Relaxed structures from a DFT study of Hf2Al (I4/mcm)

They can include metastable forms and reference structures, such as a clean host or a free molecule. Learned potentials proposed many of the starting structures, and made any amorphous part.

A crystal (Hf2Al), relaxed in rev-vdW-DF2:
{"group": "I4/mcm", "cell": {"a": 6.806, "c": 5.206}, "sites": [["Al", "4a", 0, 0, 0.25], ["Hf", "8h", 0.1511, 0.3489, 0.5]]}
